Relaxed point defects in ZrO2 (P21/c)

Each is one defect in a periodic cell, named by the atoms that it adds and removes. Nearby atoms may have rearranged, and its site needn't be the most stable one. Unless it was free, the lattice is the bulk crystal's, which may come from another functional.

One interstitial N atom (NO96Zr48, charge -2, atomic moments summing to 0.8 μB), relaxed in r2SCAN:
145
Lattice="-4.2926 10.4509 -5.2517 -4.2926 -10.4509 -5.2517 -6.8782 0 10.5326" pbc="T T T"
Zr -7.679 0.212 -8.994
O -8.772 -1.353 -7.758
O -6.921 -4.352 -7.066
O -6.913 0.873 -7.062
Zr -10.31 -0.184 -6.771
Zr -7.97 2.502 -6.406
Zr -8.092 -2.827 -6.35
O -6.366 -1.75 -6.066
O -6.461 3.718 -5.749
O -4.555 -9.195 -5.387
O -4.526 -3.988 -5.376
O -9.63 1.32 -5.403
O -4.542 1.288 -5.354
O -4.529 6.474 -5.365
O -9.195 -1.246 -5.132
O -7.308 1.729 -4.453
O -7.349 -3.48 -4.426
O -7.355 6.943 -4.441
Zr -5.625 8.031 -4.156
Zr -5.623 -7.601 -4.138
Zr -10.783 -2.385 -4.144
Zr -5.59 -2.422 -4.136
Zr -5.613 2.879 -4.092
Zr -3.213 -5.112 -3.744
Zr -8.549 -4.991 -3.712
Zr -8.508 0.249 -3.749
Zr -3.394 0.235 -3.726
Zr -8.55 5.442 -3.692
Zr -3.394 5.444 -3.75
O -6.854 -6.098 -3.441
O -11.956 -0.871 -3.444
O -6.794 -0.885 -3.434
O -6.859 4.321 -3.295
O -4.929 -9.095 -2.777
O -10.101 1.347 -2.752
O -10.128 -3.868 -2.723
O -4.969 -3.868 -2.722
O -4.951 1.344 -2.706
O -4.965 6.563 -2.734
O -4.585 -6.533 -2.504
O -9.631 -1.337 -2.497
O -4.463 -1.335 -2.506
O -9.646 3.887 -2.488
O -4.475 3.895 -2.484
O -2.631 -4.372 -1.84
O -7.805 -4.332 -1.798
O -12.938 0.844 -1.848
O -7.772 0.887 -1.813
O -2.634 0.878 -1.798
O -7.78 6.129 -1.779
Zr -6.061 -5.416 -1.519
Zr -11.203 -0.211 -1.515
Zr -6.056 -0.218 -1.518
Zr -6.064 5.01 -1.48
Zr -3.825 -2.853 -1.123
Zr -8.982 -2.817 -1.083
Zr -8.986 2.402 -1.082
Zr -3.816 2.394 -1.081
Zr -8.966 7.631 -1.075
O -12.36 3.361 -0.894
O -7.255 -6.937 -0.798
O -2.08 -1.765 -0.84
O -12.383 -1.732 -0.795
O -7.243 -1.734 -0.796
O -7.244 3.487 -0.768
O -2.083 3.496 -0.81
O -7.232 8.742 -0.806
O -10.541 -3.955 -0.094
O -5.402 -3.939 -0.096
O -10.527 1.255 -0.106
O -5.389 1.269 -0.094
O -10.537 6.526 -0.094
O -5.383 6.515 -0.097
O -10.057 -6.485 0.138
O -4.917 -6.464 0.132
O -10.061 -1.269 0.142
O -4.904 -1.27 0.119
O -10.023 3.938 0.112
O -4.918 3.964 0.137
O -13.326 1.576 0.699
O -8.203 -8.705 0.817
O -13.365 -3.489 0.844
O -8.209 1.731 0.839
O -3.062 1.747 0.826
O -8.219 6.963 0.838
O -8.224 -3.472 0.854
Zr -6.468 -7.602 1.102
Zr -11.637 -2.392 1.129
Zr -6.483 -2.39 1.123
Zr -6.501 2.843 1.131
Zr -11.739 2.875 1.122
N -12.326 4.977 1.326
Zr -9.417 0.237 1.545
Zr -4.238 0.217 1.534
Zr -9.467 5.435 1.544
Zr -9.394 -5.01 1.552
O -7.66 -6.075 1.834
O -7.664 -0.86 1.822
O -2.502 -0.868 1.802
O -7.683 4.37 1.822
O -12.836 -0.908 1.861
O -13.282 3.489 2.441
O -10.976 -3.878 2.53
O -5.826 -3.878 2.543
O -10.978 1.343 2.541
O -5.812 1.347 2.529
O -10.915 6.67 2.584
O -10.496 -6.567 2.755
O -10.492 -1.339 2.767
O -5.332 -1.336 2.752
O -10.432 3.863 2.784
O -5.352 3.889 2.759
O -3.473 0.889 3.444
O -8.679 -4.381 3.519
O -8.647 0.868 3.472
O -8.648 6.094 3.474
Zr -12.103 4.956 3.623
Zr -6.918 -0.214 3.739
Zr -6.932 5.017 3.74
Zr -6.949 -5.464 3.81
Zr -12.062 -5.442 3.758
Zr -12.068 -0.21 3.759
Zr -9.844 -8.105 4.136
Zr -9.846 -2.818 4.19
Zr -9.842 2.395 4.182
Zr -4.67 2.404 4.163
Zr -9.838 7.623 4.184
O -8.084 -1.757 4.431
O -8.082 3.47 4.451
O -6.247 1.276 5.15
O -10.892 -6.547 5.388
O -5.78 -1.26 5.381
O -10.941 -1.238 5.386
O -10.893 3.927 5.407
O -10.932 9.171 5.397
O -9.078 1.747 6.106
O -9.21 -3.28 6.152
Zr -7.372 -2.385 6.382
Zr -7.347 2.844 6.37
Zr -5.107 0.218 6.777
O -8.508 -0.811 7.065
O -8.527 4.362 7.079
O -6.684 1.355 7.774
O -6.201 -1.306 8.018
Zr -7.785 -0.223 9.005

One interstitial N atom (NO96Zr48, atomic moments summing to 0.8 μB), relaxed in r2SCAN:
145
Lattice="-4.2926 10.4509 -5.2517 -4.2926 -10.4509 -5.2517 -6.8782 0 10.5326" pbc="T T T"
Zr -7.671 0.226 -8.981
O -8.764 -1.336 -7.76
O -6.912 0.893 -7.074
O -6.927 -4.354 -7.05
Zr -10.339 -0.206 -6.765
Zr -8.113 -2.831 -6.346
Zr -8.114 2.402 -6.34
O -6.379 -1.739 -6.066
O -6.383 3.491 -6.04
O -4.535 -9.189 -5.359
O -4.527 -3.961 -5.37
O -4.531 1.264 -5.357
O -4.532 6.497 -5.363
O -9.693 1.281 -5.347
O -9.195 -1.259 -5.127
O -7.36 -3.482 -4.425
O -7.36 1.742 -4.423
O -7.348 6.976 -4.432
Zr -5.644 -7.617 -4.133
Zr -10.768 -2.386 -4.133
Zr -5.627 -2.394 -4.145
Zr -5.624 2.83 -4.137
Zr -5.619 8.065 -4.143
Zr -8.547 -5.005 -3.716
Zr -3.393 -5.021 -3.723
Zr -8.55 0.229 -3.709
Zr -3.388 0.214 -3.722
Zr -8.522 5.448 -3.733
Zr -3.388 5.444 -3.717
O -6.819 -6.092 -3.43
O -11.952 -0.858 -3.442
O -6.812 -0.865 -3.439
O -6.792 4.367 -3.438
O -4.955 -9.104 -2.732
O -10.12 -3.878 -2.726
O -4.957 -3.887 -2.744
O -4.964 1.344 -2.731
O -10.127 1.353 -2.713
O -4.96 6.576 -2.731
O -4.491 -6.567 -2.495
O -9.642 -1.334 -2.496
O -4.485 -1.345 -2.507
O -9.578 3.906 -2.519
O -4.484 3.88 -2.497
O -7.795 -4.351 -1.793
O -2.631 -4.347 -1.809
O -7.796 0.884 -1.792
O -2.638 0.862 -1.801
O -7.784 6.108 -1.797
O -13.068 0.695 -1.734
Zr -6.063 -5.443 -1.508
Zr -11.241 -0.223 -1.495
Zr -6.059 -0.209 -1.519
O -12.057 3.037 -1.481
Zr -6.062 5.007 -1.508
Zr -8.976 -2.817 -1.096
Zr -3.816 -2.828 -1.1
Zr -8.997 2.4 -1.084
Zr -3.823 2.39 -1.093
Zr -8.949 7.644 -1.087
O -7.23 -6.989 -0.816
O -12.374 -1.792 -0.803
O -7.239 -1.727 -0.817
O -2.082 -1.739 -0.812
O -7.257 3.493 -0.801
O -2.102 3.479 -0.817
O -7.225 8.72 -0.802
O -10.547 -3.956 -0.099
O -5.389 -3.949 -0.111
O -10.562 1.258 -0.072
O -5.405 1.271 -0.101
O -10.515 6.507 -0.108
O -5.392 6.497 -0.103
O -10.062 -6.486 0.13
O -4.911 -6.489 0.118
O -10.075 -1.268 0.136
O -4.911 -1.261 0.122
O -10.118 3.946 0.133
O -4.921 3.957 0.128
O -13.377 -3.489 0.849
O -8.233 -3.434 0.809
O -13.331 1.74 0.807
O -8.235 1.749 0.836
O -3.078 1.741 0.83
O -8.207 6.973 0.839
O -8.242 -8.676 0.881
Zr -6.498 -7.598 1.131
Zr -11.644 -2.401 1.129
Zr -6.489 -2.377 1.102
Zr -6.495 2.83 1.115
Zr -11.611 2.828 1.207
Zr -9.395 -4.978 1.519
Zr -9.404 0.215 1.544
Zr -4.255 0.22 1.543
Zr -9.399 5.451 1.536
O -7.593 -5.954 1.71
O -12.822 -0.866 1.832
O -7.667 -0.857 1.823
O -2.514 -0.866 1.822
O -7.678 4.354 1.824
O -12.854 4.295 1.909
O -10.982 -3.883 2.537
O -5.797 -3.848 2.518
O -5.827 1.35 2.53
O -10.983 6.548 2.523
O -10.98 1.354 2.559
O -10.519 9.076 2.75
O -10.484 -6.571 2.765
O -10.5 -1.339 2.768
O -5.344 -1.328 2.758
O -10.49 3.877 2.778
O -5.348 3.882 2.757
O -8.602 -4.272 3.383
O -8.653 0.872 3.468
O -3.5 0.869 3.472
O -8.656 6.089 3.458
Zr -6.844 -5.367 3.676
Zr -6.918 5.007 3.744
Zr -12.075 -5.452 3.762
Zr -12.074 -0.223 3.765
Zr -6.918 -0.213 3.752
Zr -12.075 5.005 3.775
Zr -9.869 -8.095 4.18
Zr -9.832 -2.836 4.169
Zr -9.824 2.391 4.198
Zr -4.682 2.398 4.173
Zr -9.836 7.611 4.173
O -8.108 -1.729 4.465
O -8.099 3.487 4.464
N -8.4 -6.548 4.633
O -6.255 1.271 5.158
O -10.99 -6.501 5.416
O -10.928 -1.272 5.399
O -5.775 -1.269 5.388
O -10.927 3.957 5.406
O -10.92 9.184 5.395
O -9.064 -3.529 6.072
O -9.079 1.741 6.105
Zr -7.355 -2.404 6.37
Zr -7.339 2.839 6.381
Zr -5.116 0.207 6.804
O -8.545 -0.89 7.088
O -8.533 4.351 7.095
O -6.716 1.342 7.779
Zr -7.78 -0.229 9.003

One interstitial N atom (NO96Zr48, charge +2, atomic moments summing to 0.8 μB), relaxed in r2SCAN:
145
Lattice="-4.2926 10.4509 -5.2517 -4.2926 -10.4509 -5.2517 -6.8782 0 10.5326" pbc="T T T"
Zr -7.643 0.204 -9.01
O -8.779 -1.332 -7.756
O -6.92 -4.311 -7.085
O -6.926 0.85 -7.064
Zr -10.343 -0.202 -6.767
Zr -8.105 2.385 -6.376
Zr -8.114 -2.803 -6.346
O -6.369 3.464 -6.086
O -6.376 -1.733 -6.042
O -4.535 -9.186 -5.372
O -4.531 -3.952 -5.354
O -9.674 1.283 -5.362
O -4.514 1.277 -5.36
O -4.567 6.464 -5.365
O -9.202 -1.255 -5.134
O -7.355 -3.483 -4.423
O -7.328 1.755 -4.448
O -7.384 6.967 -4.429
Zr -10.771 -2.405 -4.158
Zr -5.645 -7.635 -4.126
Zr -5.617 -2.394 -4.139
Zr -5.604 2.847 -4.145
Zr -5.672 8.064 -4.113
Zr -8.461 0.236 -3.774
Zr -8.535 -5.004 -3.717
Zr -3.392 -4.989 -3.708
Zr -3.387 0.228 -3.723
Zr -8.542 5.439 -3.723
Zr -3.382 5.453 -3.729
O -6.813 -6.107 -3.423
O -6.775 -0.85 -3.442
O -6.802 4.356 -3.437
O -11.927 -0.864 -3.339
O -4.96 -9.117 -2.747
O -10.11 -3.875 -2.723
O -4.974 -3.882 -2.725
O -10.089 1.339 -2.742
O -4.959 1.359 -2.727
O -4.959 6.577 -2.737
O -4.475 -6.572 -2.514
O -9.53 -1.368 -2.527
O -4.476 -1.336 -2.5
O -9.636 3.876 -2.505
O -4.463 3.898 -2.507
O -7.783 -4.383 -1.785
O -2.649 -4.36 -1.8
O -7.807 0.866 -1.796
O -2.623 0.894 -1.809
O -7.781 6.102 -1.803
Zr -10.894 -0.184 -1.594
Zr -6.041 -5.459 -1.509
Zr -6.051 -0.209 -1.504
O -12.959 0.681 -1.501
Zr -6.038 5.027 -1.524
Zr -8.927 -2.879 -1.08
Zr -3.838 -2.829 -1.093
Zr -8.926 2.443 -1.075
Zr -3.826 2.403 -1.089
Zr -8.966 7.612 -1.1
O -7.249 -6.976 -0.782
O -7.239 -1.74 -0.802
O -2.115 -1.737 -0.817
O -12.611 -1.384 -0.754
O -7.223 3.508 -0.79
O -2.088 3.492 -0.806
O -7.252 8.731 -0.786
N -13.231 -0.185 -0.48
O -5.414 -3.96 -0.1
O -10.572 -3.933 -0.09
O -10.512 1.272 -0.11
O -5.404 1.281 -0.097
O -10.549 6.507 -0.09
O -5.393 6.509 -0.106
O -4.905 -6.495 0.116
O -10.132 -1.291 0.086
O -4.92 -1.26 0.132
O -10.072 3.974 0.124
O -4.906 3.969 0.131
O -10.069 -6.485 0.153
O -13.352 -3.47 0.769
O -8.23 -3.479 0.846
O -3.075 1.741 0.831
O -8.216 1.764 0.847
O -8.216 6.974 0.82
O -8.229 -8.731 0.932
O -13.449 1.897 0.938
Zr -6.489 -7.603 1.104
Zr -6.479 -2.394 1.12
Zr -11.642 2.838 1.133
Zr -6.478 2.846 1.136
Zr -11.612 -2.435 1.204
Zr -9.396 0.233 1.549
Zr -4.264 0.228 1.546
Zr -9.405 5.458 1.539
Zr -9.396 -5.007 1.555
O -7.664 -6.077 1.819
O -7.682 -0.87 1.819
O -2.544 -0.866 1.837
O -12.801 4.405 1.798
O -7.682 4.372 1.842
O -12.829 -0.944 1.895
O -5.829 -3.888 2.53
O -10.985 1.345 2.523
O -5.832 1.354 2.538
O -11.008 6.562 2.541
O -10.979 -3.866 2.559
O -10.523 -6.525 2.782
O -10.477 -1.341 2.765
O -5.357 -1.343 2.757
O -10.492 3.889 2.764
O -5.351 3.886 2.774
O -10.49 9.101 2.77
O -8.625 6.212 3.442
O -8.662 -4.373 3.49
O -8.655 0.883 3.455
O -3.508 0.883 3.48
Zr -6.912 -5.436 3.744
Zr -6.927 -0.208 3.733
Zr -12.101 4.978 3.746
Zr -6.926 5.023 3.749
Zr -12.113 -5.419 3.768
Zr -12.069 -0.217 3.776
Zr -9.916 -7.912 4.249
Zr -9.828 -2.823 4.195
Zr -9.831 2.407 4.179
Zr -4.689 2.399 4.182
Zr -9.983 7.551 4.165
O -8.077 -7.045 4.394
O -8.094 -1.737 4.46
O -8.105 3.511 4.471
O -6.255 1.263 5.164
O -10.945 -6.476 5.397
O -10.917 -1.262 5.4
O -5.77 -1.264 5.382
O -10.919 3.962 5.396
O -11.016 9.115 5.416
O -9.096 -3.456 6.115
O -9.06 1.744 6.098
Zr -7.367 -2.392 6.373
Zr -7.345 2.836 6.39
Zr -5.131 0.16 6.746
O -8.509 -0.842 7.087
O -8.532 4.367 7.089
O -6.55 1.361 7.817
Zr -7.808 -0.22 9.025

One interstitial N atom (NO48Zr24, charge +3), loosely relaxed in HSE06:
73
Lattice="6.0163 -5.2254 -5.2712 6.0163 5.2254 -5.2712 3.4307 0 10.5131" pbc="T T T"
O 8.553 0.935 -7.108
Zr 10.273 -0.21 -6.789
Zr 7.368 -2.826 -6.368
O 9.167 -1.872 -6.174
O 11.026 1.312 -5.378
O 11.44 -1.283 -5.16
O 6.283 3.939 -5.165
O 6.238 -1.261 -5.099
N 8.955 0.18 -4.739
O 8.313 1.248 -4.525
O 8.128 -3.438 -4.403
Zr 9.964 -2.593 -4.262
O 8.679 -0.698 -3.883
Zr 12.119 0.22 -3.75
Zr 6.524 0.183 -3.583
O 10.486 1.345 -2.762
O 5.396 -3.9 -2.737
O 5.208 1.376 -2.691
O 10.792 -1.346 -2.561
O 5.785 -1.355 -2.47
O 5.847 3.883 -2.53
O 7.669 0.874 -1.972
O 12.827 0.882 -1.854
O 7.733 -4.366 -1.846
O 2.455 0.795 -1.761
Zr 14.562 -0.187 -1.552
Zr 4.136 -0.27 -1.467
Zr 9.458 -0.143 -1.425
Zr 6.57 -2.869 -1.108
Zr 6.527 2.428 -1.112
O 8.242 -1.679 -0.887
O 8.244 3.487 -0.82
O 3.037 -1.804 -0.692
O 4.96 1.236 -0.112
O 10.088 1.279 -0.103
O 5.433 -1.252 0.136
O 10.562 -1.249 0.117
O 7.293 1.709 0.742
O 7.303 -3.496 0.783
O 12.399 1.733 0.787
Zr 9.02 -2.407 1.091
Zr 4.018 -2.31 1.145
Zr 8.978 2.852 1.081
Zr 0.931 0.195 1.542
Zr 6.173 0.214 1.547
Zr 11.22 0.222 1.549
O 2.648 -0.975 1.835
O 7.851 -0.893 1.838
O 12.961 -0.825 1.818
O 7.77 4.322 1.832
O 9.663 -3.874 2.485
O 4.563 1.294 2.501
O 9.641 1.362 2.518
O 5.032 -1.341 2.747
O 10.112 3.889 2.711
O 10.15 -1.331 2.772
O 6.885 0.919 3.434
Zr 3.427 -0.225 3.735
Zr 8.567 -0.224 3.741
Zr 10.727 2.459 4.044
Zr 5.639 2.404 4.148
Zr 5.673 -2.816 4.174
O 7.379 -1.737 4.458
O 7.343 3.537 4.457
O 9.236 -3.965 5.147
O 4.086 1.285 5.119
O 9.305 1.312 5.21
O 4.542 -1.259 5.372
O 6.391 1.747 6.058
Zr 8.068 2.904 6.342
Zr 8.096 -2.466 6.354
Zr 5.222 0.227 6.767
O 6.95 -0.885 7.11

One interstitial N atom (NO48Zr24, charge +2, atomic moments summing to 0.8 μB), loosely relaxed in HSE06:
73
Lattice="6.0163 -5.2254 -5.2712 6.0163 5.2254 -5.2712 3.4307 0 10.5131" pbc="T T T"
O 8.56 0.972 -7.104
Zr 10.279 -0.194 -6.815
Zr 7.289 -2.688 -6.303
O 9.098 -1.775 -6.134
O 10.932 1.299 -5.396
O 6.259 -1.257 -5.163
O 11.415 -1.251 -5.166
O 6.173 3.896 -5.139
O 8.157 1.773 -4.55
O 8.044 -3.329 -4.37
Zr 9.845 -2.393 -4.174
Zr 9.901 2.793 -4.103
Zr 7.028 0.251 -3.782
Zr 12.097 0.201 -3.745
O 8.73 -0.801 -3.492
O 5.369 -3.89 -2.754
O 5.393 1.338 -2.768
O 10.53 1.347 -2.751
O 5.951 -1.365 -2.554
O 10.983 -1.353 -2.511
O 5.813 3.889 -2.518
O 7.702 -4.39 -1.852
O 7.689 0.893 -1.856
O 12.862 0.89 -1.849
Zr 4.586 -0.189 -1.628
Zr 9.412 -0.222 -1.528
Zr 14.548 -0.227 -1.536
O 2.522 0.679 -1.526
Zr 6.561 -2.897 -1.118
Zr 6.531 2.452 -1.104
O 8.243 -1.746 -0.822
O 2.863 -1.37 -0.786
O 8.244 3.498 -0.793
N 2.245 -0.188 -0.515
O 4.965 1.274 -0.15
O 10.09 1.263 -0.126
O 5.345 -1.29 0.053
O 10.547 -1.279 0.125
O 7.279 -3.526 0.783
O 7.257 1.738 0.8
O 12.411 1.735 0.79
Zr 8.994 -2.405 1.098
Zr 8.965 2.825 1.088
Zr 0.964 0.202 1.486
Zr 6.068 0.227 1.516
Zr 11.212 0.229 1.515
O 7.763 -0.906 1.811
O 12.923 -0.858 1.818
O 7.802 4.343 1.832
O 2.642 -0.961 1.866
O 9.784 -3.876 2.522
O 4.483 1.333 2.483
O 9.611 1.336 2.506
O 4.991 -1.356 2.735
O 10.09 -1.307 2.746
O 10.125 3.87 2.735
O 6.79 0.881 3.428
Zr 3.415 -0.226 3.715
Zr 8.486 -0.223 3.708
Zr 10.647 2.327 4.118
Zr 5.654 -2.847 4.165
Zr 5.612 2.4 4.166
O 7.359 -1.733 4.475
O 7.321 3.486 4.466
O 9.217 -3.955 5.122
O 4.069 1.249 5.141
O 9.204 1.246 5.124
O 4.554 -1.274 5.372
O 6.372 1.698 6.153
Zr 8.12 -2.424 6.356
Zr 8.07 2.857 6.371
Zr 5.186 0.149 6.734
O 6.979 -0.878 7.156

One interstitial N atom (NO48Zr24, charge +1), loosely relaxed in HSE06:
73
Lattice="6.0163 -5.2254 -5.2712 6.0163 5.2254 -5.2712 3.4307 0 10.5131" pbc="T T T"
O 8.556 0.951 -7.106
Zr 10.286 -0.191 -6.83
Zr 7.303 -2.731 -6.323
O 9.107 -1.777 -6.142
O 10.929 1.313 -5.417
O 6.26 -1.264 -5.159
O 11.413 -1.224 -5.173
O 6.202 3.912 -5.158
O 8.136 1.732 -4.533
O 8.052 -3.322 -4.392
Zr 9.851 -2.381 -4.181
Zr 9.881 2.785 -4.124
Zr 6.977 0.234 -3.75
Zr 12.101 0.212 -3.754
O 8.706 -0.814 -3.477
O 5.38 -3.896 -2.774
O 10.53 1.344 -2.763
O 5.376 1.353 -2.751
O 5.895 -1.357 -2.523
O 10.983 -1.355 -2.518
O 5.821 3.892 -2.531
O 7.717 -4.364 -1.874
O 7.699 0.907 -1.85
O 12.852 0.886 -1.845
Zr 4.439 -0.143 -1.55
O 2.428 0.657 -1.616
Zr 9.411 -0.221 -1.536
Zr 14.556 -0.221 -1.543
Zr 6.539 -2.873 -1.146
Zr 6.534 2.453 -1.113
O 8.233 -1.734 -0.825
O 2.85 -1.529 -0.826
O 8.235 3.523 -0.765
N 2.627 -0.182 -0.379
O 5.004 1.339 -0.137
O 10.091 1.27 -0.131
O 5.339 -1.264 0.096
O 10.544 -1.272 0.117
O 7.266 -3.512 0.773
O 7.275 1.73 0.807
O 12.409 1.742 0.798
Zr 8.986 -2.401 1.089
Zr 8.966 2.828 1.095
Zr 1.015 0.191 1.449
Zr 6.065 0.23 1.513
Zr 11.213 0.231 1.513
O 7.764 -0.904 1.816
O 12.928 -0.856 1.806
O 7.789 4.347 1.83
O 2.615 -1.024 1.917
O 9.726 -3.872 2.5
O 4.48 1.331 2.478
O 9.612 1.322 2.505
O 4.985 -1.354 2.745
O 10.098 -1.32 2.743
O 10.095 3.856 2.723
O 6.789 0.873 3.442
Zr 3.414 -0.226 3.728
Zr 8.495 -0.231 3.714
Zr 10.651 2.329 4.127
Zr 5.654 -2.841 4.165
Zr 5.619 2.399 4.167
O 7.368 -1.747 4.465
O 7.333 3.484 4.46
O 9.228 -3.961 5.109
O 9.179 1.245 5.139
O 4.068 1.257 5.136
O 4.557 -1.273 5.378
O 6.36 1.727 6.153
Zr 8.127 -2.409 6.373
Zr 8.086 2.855 6.371
Zr 5.191 0.152 6.758
O 6.968 -0.861 7.115

One interstitial N atom (NO48Zr24, atomic moments summing to 0.8 μB), loosely relaxed in HSE06:
73
Lattice="6.0163 -5.2254 -5.2712 6.0163 5.2254 -5.2712 3.4307 0 10.5131" pbc="T T T"
O 8.562 0.951 -7.152
Zr 10.322 -0.138 -6.863
O 9.406 -2.19 -6.746
Zr 7.334 2.382 -6.355
Zr 7.302 -2.874 -6.347
N 8.773 -1.328 -5.896
O 10.956 1.274 -5.388
O 6.177 -1.269 -5.104
O 11.333 -1.283 -5.141
O 6.248 3.957 -5.143
O 8.146 -3.486 -4.488
O 8.101 1.697 -4.453
Zr 9.814 2.819 -4.158
Zr 9.851 -2.397 -4.062
Zr 6.89 0.215 -3.7
Zr 12.068 0.225 -3.732
O 8.597 -0.933 -3.352
O 10.488 1.334 -2.755
O 5.369 -3.851 -2.747
O 5.329 1.354 -2.725
O 5.787 -1.329 -2.473
O 10.96 -1.347 -2.49
O 5.868 3.911 -2.526
O 7.681 -4.316 -1.836
O 2.38 0.698 -1.751
O 7.658 0.899 -1.807
O 12.804 0.861 -1.817
Zr 4.2 -0.223 -1.494
Zr 9.38 -0.213 -1.506
Zr 14.537 -0.233 -1.535
Zr 6.492 -2.804 -1.082
Zr 6.448 2.395 -1.085
O 3.066 -1.777 -0.788
O 8.2 -1.714 -0.766
O 8.172 3.506 -0.79
O 4.892 1.254 -0.078
O 10.045 1.276 -0.113
O 5.37 -1.273 0.149
O 10.532 -1.263 0.126
O 7.237 -3.49 0.825
O 7.209 1.739 0.827
O 12.357 1.781 0.786
Zr 8.963 -2.389 1.121
Zr 8.942 2.825 1.107
Zr 0.919 0.221 1.528
Zr 11.203 0.244 1.512
Zr 6.045 0.206 1.552
O 13 -0.743 1.705
O 2.629 -0.876 1.83
O 7.77 -0.875 1.839
O 7.752 4.34 1.831
O 9.593 -3.89 2.509
O 9.616 1.327 2.52
O 4.478 1.35 2.554
O 10.068 3.852 2.738
O 10.104 -1.351 2.755
O 4.93 -1.342 2.769
O 6.786 0.861 3.477
Zr 8.523 -0.219 3.746
Zr 3.36 -0.225 3.76
Zr 5.611 -2.828 4.163
Zr 5.621 2.389 4.205
O 7.336 -1.748 4.437
O 7.359 3.455 4.451
O 9.196 -3.964 5.151
O 4.04 1.267 5.165
O 9.196 1.271 5.157
O 4.494 -1.271 5.392
O 6.345 1.77 6.139
Zr 8.073 -2.377 6.368
Zr 8.093 2.854 6.38
Zr 5.166 0.199 6.813
O 6.915 -0.855 7.078

One interstitial N atom (NO48Zr24, charge -1), loosely relaxed in HSE06:
73
Lattice="6.0163 -5.2254 -5.2712 6.0163 5.2254 -5.2712 3.4307 0 10.5131" pbc="T T T"
O 8.578 1.038 -7.206
Zr 10.254 -0.198 -6.832
O 9.535 -2.291 -6.48
Zr 7.331 2.387 -6.362
Zr 7.391 -2.808 -6.347
N 8.765 -1.247 -5.778
O 10.936 1.268 -5.386
O 6.163 -1.268 -5.101
O 11.43 -1.263 -5.145
O 6.229 3.962 -5.14
O 8.144 -3.53 -4.497
O 8.109 1.676 -4.475
Zr 9.8 -2.336 -4.235
Zr 9.812 2.82 -4.155
Zr 6.902 0.207 -3.7
Zr 12.064 0.221 -3.735
O 8.547 -0.959 -3.27
O 5.352 -3.871 -2.756
O 10.486 1.337 -2.752
O 5.329 1.337 -2.739
O 5.776 -1.341 -2.468
O 10.953 -1.331 -2.519
O 5.843 3.897 -2.539
O 7.675 -4.317 -1.841
O 2.415 0.733 -1.791
O 7.671 0.924 -1.82
O 12.823 0.89 -1.837
Zr 4.208 -0.232 -1.497
Zr 9.37 -0.234 -1.51
Zr 14.551 -0.208 -1.536
Zr 6.475 -2.826 -1.08
Zr 6.449 2.399 -1.09
O 3.039 -1.737 -0.761
O 8.184 3.511 -0.795
O 8.167 -1.701 -0.733
O 4.973 1.186 -0.076
O 10.052 1.281 -0.112
O 10.522 -1.266 0.116
O 5.365 -1.308 0.157
O 12.39 1.725 0.743
O 7.243 -3.508 0.812
O 7.239 1.731 0.821
Zr 8.956 -2.386 1.123
Zr 8.938 2.836 1.099
Zr 0.899 0.222 1.528
Zr 11.187 0.252 1.519
Zr 6.032 0.219 1.552
O 2.607 -0.897 1.843
O 12.924 -0.832 1.781
O 7.763 4.346 1.837
O 7.754 -0.892 1.856
O 9.615 -3.877 2.499
O 4.476 1.345 2.539
O 9.606 1.336 2.513
O 10.095 -1.33 2.746
O 10.072 3.864 2.742
O 4.928 -1.343 2.766
O 6.802 0.892 3.458
Zr 3.367 -0.206 3.741
Zr 8.516 -0.222 3.747
Zr 5.606 -2.833 4.157
Zr 5.602 2.399 4.161
O 7.312 -1.722 4.451
O 7.337 3.497 4.461
O 9.217 -3.945 5.132
O 9.196 1.274 5.145
O 4.037 1.279 5.152
O 4.5 -1.265 5.389
O 6.355 1.747 6.097
Zr 8.078 -2.393 6.362
Zr 8.082 2.844 6.376
Zr 5.173 0.212 6.805
O 6.898 -0.895 7.088

One interstitial N atom (NO48Zr24, charge -2, atomic moments summing to 0.8 μB), loosely relaxed in HSE06:
73
Lattice="6.0163 -5.2254 -5.2712 6.0163 5.2254 -5.2712 3.4307 0 10.5131" pbc="T T T"
O 8.529 0.853 -7.08
Zr 10.261 -0.219 -6.78
Zr 7.354 -2.88 -6.419
Zr 7.356 2.404 -6.388
O 9.13 -1.852 -6.216
O 10.999 1.321 -5.464
O 6.297 -1.316 -5.17
O 11.47 -1.285 -5.226
O 6.248 3.97 -5.186
O 8.147 -3.621 -4.617
O 8.012 1.924 -4.454
Zr 9.756 -2.34 -4.21
Zr 9.84 2.847 -4.216
N 9.17 -0.246 -4.007
Zr 7.121 0.122 -3.78
Zr 12.038 0.222 -3.812
O 8.232 -1.705 -2.894
O 5.386 -3.878 -2.805
O 5.354 1.361 -2.764
O 10.595 1.448 -2.766
O 11.054 -1.351 -2.535
O 5.735 -1.319 -2.53
O 5.84 3.889 -2.549
O 7.705 -4.343 -1.864
O 2.51 0.838 -1.893
O 7.699 0.862 -1.898
O 12.854 0.882 -1.872
Zr 9.388 -0.269 -1.712
Zr 4.261 -0.193 -1.563
Zr 14.542 -0.231 -1.593
Zr 6.623 -2.749 -1.179
Zr 6.481 2.384 -1.155
O 3.079 -1.737 -0.863
O 8.242 3.464 -0.872
O 8.15 -1.531 -0.553
O 10.102 1.239 -0.174
O 4.943 1.273 -0.148
O 10.587 -1.307 0.094
O 5.383 -1.242 0.105
O 7.278 1.697 0.749
O 7.288 -3.522 0.754
O 12.406 1.732 0.785
Zr 8.975 2.811 1.043
Zr 8.968 -2.358 1.11
Zr 0.906 0.215 1.493
Zr 6.058 0.231 1.513
Zr 11.228 0.201 1.472
O 2.667 -0.852 1.794
O 12.976 -0.858 1.773
O 7.78 4.331 1.765
O 7.745 -0.916 1.915
O 9.65 -3.897 2.483
O 9.654 1.331 2.455
O 4.512 1.357 2.486
O 4.976 -1.303 2.74
O 10.12 -1.342 2.714
O 10.105 3.869 2.699
O 6.842 0.903 3.422
Zr 3.401 -0.215 3.697
Zr 8.554 -0.221 3.727
Zr 5.638 -2.835 4.137
Zr 5.637 2.399 4.139
O 7.378 3.476 4.422
O 7.368 -1.728 4.457
O 9.193 -3.965 5.091
O 4.066 1.265 5.113
O 9.231 1.251 5.098
O 4.529 -1.28 5.348
O 6.4 1.735 6.052
Zr 8.121 -2.39 6.345
Zr 8.145 2.813 6.343
Zr 5.202 0.211 6.745
O 6.905 -0.885 7.024
